Relaxed structures: R-3m PdCoO2(01-12) on P63/mmc Ru2B3(10-10)

2 cells of PdCoO2(01-12) on 1 of Ru2B3(10-10), with [2-1-10] along [1-210]; the film is strained by +4.0% and +3.2% in the plane and −2.6% along its normal. The learned potential PET-MAD placed the film on the substrate, for up to three pairs of terminations. DFT then relaxed up to 6 Å on each side of the interface, with the rest of the substrate held and the rest of the film rigid, and the same atoms of each slab alone.

The interface (30 B, 10 Co, 20 O, 10 Pd and 20 Ru atoms), relaxed in r2SCAN+rVV10:
90
Lattice="2.907 0 0 0 12.7603 0 0 0 35.84" pbc="T T F"
B 0 6.754 6.726
B 0.003 9.571 6.746
B 0.002 12.387 6.728
Ru 0 1.749 6.758
Ru 0 4.63 6.755
B 1.455 3.19 7.295
B 1.455 0.349 7.37
B 1.454 6.03 7.37
Ru 1.456 8.182 7.439
Ru 1.454 10.957 7.441
Ru 1.453 1.782 9.133
Ru 1.453 4.598 9.133
B 1.453 6.778 9.115
B 1.454 9.569 9.147
B 1.454 12.365 9.116
B 0.001 0.384 9.954
B 0 3.191 9.959
B 2.907 5.998 9.954
Ru 0.001 8.17 9.978
Ru 0 10.968 9.979
Ru 0 1.786 11.634
Ru 0 4.594 11.634
B 0 6.772 11.634
B 0 9.57 11.634
B 0 12.368 11.634
B 1.454 0.392 12.473
B 1.454 3.19 12.473
B 1.454 5.988 12.473
Ru 1.454 8.166 12.473
Ru 1.454 10.974 12.473
B 1.453 6.734 14.146
B 1.453 9.56 14.13
B 1.453 12.412 14.145
Ru 1.453 1.803 14.17
Ru 1.453 4.581 14.169
Ru 0 8.137 14.921
Ru 0 11.003 14.906
B 0 0.42 15.03
B 0 5.953 15.032
B 0 3.204 15.053
B 2.907 9.57 16.567
B 2.907 6.728 16.693
B 2.907 12.412 16.685
Ru 2.907 1.798 16.777
Ru 2.907 4.57 16.769
Ru 1.453 10.94 17.223
Ru 1.453 8.197 17.29
B 1.453 3.193 17.579
B 1.453 6.08 17.642
B 1.453 0.301 17.663
O 1.453 0.122 19.093
O 1.453 6.278 19.065
Pd 1.453 4.278 19.514
Co 2.906 7.566 19.513
Co 2.906 1.259 19.551
Pd 1.452 10.806 19.715
O 1.453 8.718 19.994
O 1.452 2.345 20.062
O 2.906 0.735 21.414
O 2.906 7.09 21.393
Co 1.452 8.277 21.843
Co 1.452 1.909 21.877
Pd 2.906 5.093 21.855
Pd 2.906 11.505 21.904
O 2.906 3.092 22.315
O 2.906 9.473 22.303
O 1.452 1.476 23.703
O 1.452 7.859 23.686
Co 2.906 2.663 24.142
Pd 1.452 5.851 24.139
Co 2.906 9.043 24.142
Pd 1.452 12.231 24.139
O 1.453 3.841 24.601
O 1.453 10.221 24.601
O 2.907 2.239 25.976
O 2.907 8.619 25.976
Pd 2.906 0.233 26.392
Co 1.452 3.418 26.44
Pd 2.906 6.613 26.392
Co 1.452 9.799 26.44
O 2.907 4.603 26.857
O 2.907 10.983 26.857
O 1.452 3.044 28.324
O 1.452 9.424 28.324
Pd 1.453 0.958 28.624
Pd 1.453 7.339 28.624
Co 2.906 4.316 28.658
Co 2.906 10.696 28.658
O 1.452 5.403 29.102
O 1.452 11.783 29.102

The slab of P63/mmc Ru2B3(10-10) alone (30 B and 20 Ru atoms), relaxed in r2SCAN+rVV10:
50
Lattice="2.907 0 0 0 12.7603 0 0 0 24" pbc="T T F"
Ru 0 1.749 6.704
Ru 0 4.63 6.701
B 0 6.754 6.671
B 0.003 9.571 6.692
B 0.002 12.387 6.673
B 1.455 3.19 7.241
B 1.455 0.349 7.316
B 1.454 6.03 7.316
Ru 1.456 8.182 7.385
Ru 1.454 10.957 7.387
Ru 1.453 1.782 9.079
Ru 1.453 4.598 9.079
B 1.453 6.778 9.061
B 1.454 9.569 9.092
B 1.454 12.365 9.062
B 0.001 0.384 9.9
B 0 3.191 9.905
B 2.907 5.998 9.9
Ru 0.001 8.17 9.924
Ru 0 10.968 9.925
Ru 0 1.786 11.579
Ru 0 4.594 11.579
B 0 6.772 11.579
B 0 9.57 11.579
B 0 12.368 11.579
B 1.454 0.392 12.419
B 1.454 3.19 12.419
B 1.454 5.988 12.419
Ru 1.454 8.166 12.419
Ru 1.454 10.974 12.419
Ru 1.454 1.786 14.082
Ru 1.454 4.593 14.082
B 1.454 6.768 14.095
B 1.454 9.57 14.106
B 1.454 12.372 14.095
B 0 0.388 14.937
B 0 3.19 14.893
B 0 5.992 14.936
Ru 0 8.159 14.913
Ru 0 10.982 14.913
Ru 0.001 1.809 16.598
Ru 0.001 4.571 16.598
B 0.001 6.728 16.686
B 0.001 9.57 16.698
B 0.001 12.412 16.686
B 1.454 0.378 17.341
B 1.454 3.19 17.293
B 1.454 6.002 17.342
Ru 1.454 8.128 17.306
Ru 1.454 11.012 17.307

The strained slab of R-3m PdCoO2(01-12) alone (10 Co, 20 O and 10 Pd atoms), relaxed in r2SCAN+rVV10:
40
Lattice="2.907 0 0 0 12.7603 0 0 0 23.04" pbc="T T F"
O 1.451 6.326 6.558
O 1.451 12.706 6.558
Co 2.904 1.033 7.011
Pd 1.451 4.388 7.037
Co 2.904 7.413 7.011
Pd 1.451 10.768 7.037
O 1.451 2.305 7.364
O 1.451 8.686 7.364
O 2.904 0.74 8.814
O 2.904 7.12 8.814
Co 1.451 1.929 9.226
Co 1.451 8.309 9.226
Pd 2.904 5.118 9.268
Pd 2.904 11.498 9.268
O 2.904 3.114 9.684
O 2.904 9.494 9.684
O 1.451 1.508 11.071
O 1.451 7.888 11.071
Co 2.904 2.692 11.521
Pd 1.45 5.879 11.517
Co 2.904 9.072 11.521
Pd 1.45 12.259 11.517
O 1.451 3.869 11.98
O 1.451 10.249 11.98
O 2.905 2.267 13.354
O 2.905 8.648 13.354
Pd 2.905 0.261 13.771
Co 1.45 3.447 13.818
Pd 2.905 6.641 13.771
Co 1.45 9.827 13.818
O 2.905 4.631 14.235
O 2.905 11.011 14.235
O 1.451 3.072 15.702
O 1.451 9.452 15.702
Pd 1.451 0.987 16.002
Co 2.904 4.345 16.037
Pd 1.451 7.367 16.002
Co 2.904 10.725 16.037
O 1.45 5.431 16.48
O 1.45 11.811 16.48
